Relaxed structures: In0.6875Al0.3125As0.4375P0.5625/InP on InP(001)

Each layer is strained to the substrate's lattice, and an alloy is one quasirandom cell.

A superlattice of the two layers (Al6As12In42P36), relaxed in r2SCAN:
96
Lattice="8.3226 0 0 0 8.3226 0 0 0 34.9895" pbc="T T T"
In 0.006 4.185 0.702
In 4.156 4.171 0.729
In 0.01 8.292 0.763
In 4.148 8.307 0.751
P 2.068 4.165 2.155
P 2.084 8.312 2.224
As 6.257 4.255 2.291
As 6.234 8.218 2.339
In 2.058 2.108 3.628
In 2.093 6.206 3.654
In 6.268 2.094 3.77
Al 6.216 6.215 3.757
P 4.229 6.123 5.07
As 4.111 2.19 5.217
As 8.251 6.232 5.169
As 0.057 2.087 5.31
Al 4.149 4.251 6.537
In 4.106 8.232 6.501
Al 0.014 4.204 6.584
Al 0.063 8.279 6.557
P 6.229 4.188 7.768
P 2.091 4.297 7.841
P 1.993 8.196 7.941
As 6.33 8.315 7.867
In 2.093 2.11 9.237
In 6.206 2.157 9.297
Al 2.062 6.219 9.283
In 6.255 6.184 9.344
P 4.034 6.231 10.629
P 4.137 2.094 10.749
P 0.124 6.206 10.672
As 0.003 2.108 10.804
In 4.114 8.284 12.146
In 4.102 4.202 12.173
In 0.038 8.229 12.212
In 0.052 4.25 12.278
P 2.11 4.183 13.729
As 6.205 4.298 13.742
As 6.214 8.184 13.719
P 2.099 8.301 13.682
In 2.088 2.068 15.12
In 6.239 2.075 15.134
Al 6.176 6.247 15.228
In 2.142 6.255 15.189
As 8.23 6.247 16.585
P 4.257 6.251 16.626
As 0.007 2.078 16.675
As 4.159 2.079 16.685
In 4.181 4.219 18.167
In 8.312 4.19 18.19
In 4.183 8.272 18.176
In 8.311 8.296 18.199
P 2.091 4.187 19.625
P 2.091 8.296 19.63
P 6.24 4.171 19.659
P 6.24 8.312 19.668
In 2.091 2.081 21.069
In 6.237 2.082 21.11
In 2.084 6.241 21.124
In 6.245 6.241 21.134
P 0.013 2.081 22.549
P 4.153 2.081 22.564
P 0.006 6.242 22.583
P 4.161 6.241 22.586
In 0.006 0.009 24.029
In 4.16 0.005 24.036
In 0.006 4.153 24.029
In 4.159 4.156 24.036
P 2.081 0.002 25.499
P 6.246 0.003 25.491
P 2.081 4.159 25.497
P 6.246 4.158 25.489
In 2.08 2.082 26.958
In 6.245 2.081 26.954
In 2.081 6.24 26.957
In 6.244 6.24 26.952
P 0 2.082 28.417
P 4.164 2.083 28.412
P 0 6.239 28.42
P 4.163 6.238 28.419
In 0.001 0.002 29.876
In 4.162 0.004 29.872
In 0 4.158 29.883
In 4.162 4.155 29.883
P 2.083 0.01 31.335
P 6.241 0.003 31.332
P 2.081 4.147 31.347
P 6.242 4.154 31.347
In 2.078 2.073 32.827
In 6.245 2.071 32.81
In 2.086 6.245 32.78
In 6.237 6.247 32.791
P 0.005 6.256 34.232
P 4.171 2.071 34.283
P 8.312 2.062 34.29
P 4.157 6.246 34.25
